Relaxed structures: Cd4STe3

In Cd4STe3, one S atom in 4 was replaced by Cl or Br. All runs used one cell of 32 atoms, in which the atoms and the lattice relaxed.

Cd4STe3 (Pmm2), relaxed in HSE06 (VASP):
{"group": "Pmm2", "cell": {"a": 4.516, "b": 9.058, "c": 6.36}, "sites": [["Cd", "1a", 0, 0, 0.9997], ["Cd", "1b", 0, 0.5, 0.0518], ["Cd", "2h", 0.5, 0.2694, 0.498], ["S", "1d", 0.5, 0.5, 0.2614], ["Te", "1c", 0.5, 0, 0.2653], ["Te", "2g", 0, 0.262, 0.7634]]}

Cd4STe3 (Pmm2), relaxed in LDA (SIESTA):
{"group": "Pmm2", "cell": {"a": 4.4, "b": 8.848, "c": 6.179}, "sites": [["Cd", "1a", 0, 0, 0.9985], ["Cd", "1b", 0, 0.5, 0.0558], ["Cd", "2h", 0.5, 0.2713, 0.4963], ["S", "1d", 0.5, 0.5, 0.2593], ["Te", "1c", 0.5, 0, 0.2674], ["Te", "2g", 0, 0.2629, 0.7638]]}

Cl substituting for S in Cd4STe3 (Pmm2), 1 in 4, relaxed in r2SCAN (our DFT code):
{"group": "Fmm2", "cell": {"a": 18.216, "b": 18.345, "c": 12.684}, "sites": [["Cd", "8c", 0, 0.122, 0.6537], ["Cd", "8c", 0, 0.1402, 0.1464], ["Cd", "8d", 0.114, 0, 0.8748], ["Cd", "8d", 0.1264, 0, 0.3806], ["Cd", "16e", 0.1165, 0.2481, 0.8738], ["Cd", "16e", 0.2482, 0.1262, 0.624], ["Cl", "4a", 0, 0, 0.257], ["S", "4a", 0, 0, 0.7565], ["S", "8c", 0, 0.2443, 0.7586], ["Te", "8b", 0.25, 0.25, 0.2564], ["Te", "8d", 0.2466, 0, 0.7533], ["Te", "16e", 0.1175, 0.1263, 0.5048], ["Te", "16e", 0.1199, 0.1242, 0.0077]]}

Cl substituting for S in Cd4STe3 (Pmm2), 1 in 4, relaxed in PBEsol (our DFT code):
{"group": "Fmm2", "cell": {"a": 18.016, "b": 18.146, "c": 12.568}, "sites": [["Cd", "8c", 0, 0.1221, 0.6538], ["Cd", "8c", 0, 0.1399, 0.1464], ["Cd", "8d", 0.1141, 0, 0.8748], ["Cd", "8d", 0.126, 0, 0.3804], ["Cd", "16e", 0.1165, 0.2481, 0.874], ["Cd", "16e", 0.2481, 0.1262, 0.6239], ["Cl", "4a", 0, 0, 0.2564], ["S", "4a", 0, 0, 0.7565], ["S", "8c", 0, 0.2444, 0.7588], ["Te", "8b", 0.25, 0.25, 0.2564], ["Te", "8d", 0.2466, 0, 0.7533], ["Te", "16e", 0.1172, 0.1264, 0.5048], ["Te", "16e", 0.12, 0.1242, 0.0076]]}

Cl substituting for S in Cd4STe3 (Pmm2), 1 in 4, relaxed in HSE06 (VASP):
{"group": "Fmm2", "cell": {"a": 18.204, "b": 18.351, "c": 12.733}, "sites": [["Cd", "8c", 0, 0.1219, 0.6531], ["Cd", "8c", 0, 0.142, 0.1432], ["Cd", "8d", 0.1143, 0, 0.8748], ["Cd", "8d", 0.1263, 0, 0.3816], ["Cd", "16e", 0.1168, 0.2485, 0.874], ["Cd", "16e", 0.2484, 0.1261, 0.6249], ["Cl", "4a", 0, 0, 0.2583], ["S", "4a", 0, 0, 0.7568], ["S", "8c", 0, 0.2444, 0.7588], ["Te", "8b", 0.25, 0.25, 0.2562], ["Te", "8d", 0.247, 0, 0.7537], ["Te", "16e", 0.1178, 0.1263, 0.5053], ["Te", "16e", 0.1204, 0.1244, 0.007]]}

Cl substituting for S in Cd4STe3 (Pmm2), 1 in 4, relaxed in LDA (SIESTA):
{"group": "Fmm2", "cell": {"a": 17.8, "b": 17.917, "c": 12.234}, "sites": [["Cd", "8c", 0, 0.121, 0.6531], ["Cd", "8c", 0, 0.1381, 0.155], ["Cd", "8d", 0.1129, 0, 0.8764], ["Cd", "8d", 0.1265, 0, 0.3745], ["Cd", "16e", 0.1155, 0.2458, 0.8744], ["Cd", "16e", 0.2465, 0.1271, 0.6223], ["Cl", "4a", 0, 0, 0.254], ["S", "4a", 0, 0, 0.7561], ["S", "8c", 0, 0.2421, 0.7585], ["Te", "8b", 0.25, 0.25, 0.2581], ["Te", "8d", 0.2439, 0, 0.7515], ["Te", "16e", 0.1163, 0.1262, 0.5014], ["Te", "16e", 0.1191, 0.1234, 0.0115]]}

Br substituting for S in Cd4STe3 (Pmm2), 1 in 4, relaxed in r2SCAN (our DFT code):
{"group": "Fmm2", "cell": {"a": 18.239, "b": 18.371, "c": 12.735}, "sites": [["Br", "4a", 0, 0, 0.2548], ["Cd", "8c", 0, 0.1214, 0.6537], ["Cd", "8c", 0, 0.1435, 0.1428], ["Cd", "8d", 0.1138, 0, 0.8749], ["Cd", "8d", 0.1305, 0, 0.3851], ["Cd", "16e", 0.1166, 0.2484, 0.8733], ["Cd", "16e", 0.2486, 0.1266, 0.6246], ["S", "4a", 0, 0, 0.7567], ["S", "8c", 0, 0.2435, 0.7587], ["Te", "8b", 0.25, 0.25, 0.2566], ["Te", "8d", 0.2458, 0, 0.7529], ["Te", "16e", 0.1179, 0.1269, 0.5058], ["Te", "16e", 0.1203, 0.1247, 0.0066]]}

Br substituting for S in Cd4STe3 (Pmm2), 1 in 4, relaxed in PBEsol (our DFT code):
{"group": "Fmm2", "cell": {"a": 18.041, "b": 18.172, "c": 12.613}, "sites": [["Br", "4a", 0, 0, 0.2544], ["Cd", "8c", 0, 0.1215, 0.6538], ["Cd", "8c", 0, 0.143, 0.1431], ["Cd", "8d", 0.1138, 0, 0.875], ["Cd", "8d", 0.13, 0, 0.3846], ["Cd", "16e", 0.1166, 0.2483, 0.8734], ["Cd", "16e", 0.2485, 0.1266, 0.6245], ["S", "4a", 0, 0, 0.7567], ["S", "8c", 0, 0.2436, 0.7588], ["Te", "8b", 0.25, 0.25, 0.2567], ["Te", "8d", 0.2458, 0, 0.7529], ["Te", "16e", 0.1177, 0.127, 0.5058], ["Te", "16e", 0.1204, 0.1246, 0.0066]]}

Br substituting for S in Cd4STe3 (Pmm2), 1 in 4, relaxed in HSE06 (VASP):
{"group": "Fmm2", "cell": {"a": 18.231, "b": 18.371, "c": 12.775}, "sites": [["Br", "4a", 0, 0, 0.2552], ["Cd", "8c", 0, 0.1214, 0.6531], ["Cd", "8c", 0, 0.1441, 0.1409], ["Cd", "8d", 0.114, 0, 0.875], ["Cd", "8d", 0.1305, 0, 0.3857], ["Cd", "16e", 0.1168, 0.2486, 0.8734], ["Cd", "16e", 0.2488, 0.1265, 0.6253], ["S", "4a", 0, 0, 0.7569], ["S", "8c", 0, 0.2437, 0.7586], ["Te", "8b", 0.25, 0.25, 0.2565], ["Te", "8d", 0.2461, 0, 0.7532], ["Te", "16e", 0.1182, 0.1269, 0.5062], ["Te", "16e", 0.1206, 0.1248, 0.0062]]}

Br substituting for S in Cd4STe3 (Pmm2), 1 in 4, relaxed in LDA (SIESTA):
{"group": "Fmm2", "cell": {"a": 17.807, "b": 17.937, "c": 12.309}, "sites": [["Br", "4a", 0, 0, 0.2529], ["Cd", "8c", 0, 0.1205, 0.6535], ["Cd", "8c", 0, 0.1423, 0.1497], ["Cd", "8d", 0.1129, 0, 0.876], ["Cd", "8d", 0.1305, 0, 0.38], ["Cd", "16e", 0.1157, 0.2463, 0.8739], ["Cd", "16e", 0.247, 0.1276, 0.6231], ["S", "4a", 0, 0, 0.7565], ["S", "8c", 0, 0.2413, 0.7588], ["Te", "8b", 0.25, 0.25, 0.2583], ["Te", "8d", 0.2435, 0, 0.7508], ["Te", "16e", 0.1167, 0.1269, 0.5031], ["Te", "16e", 0.1199, 0.1238, 0.0096]]}
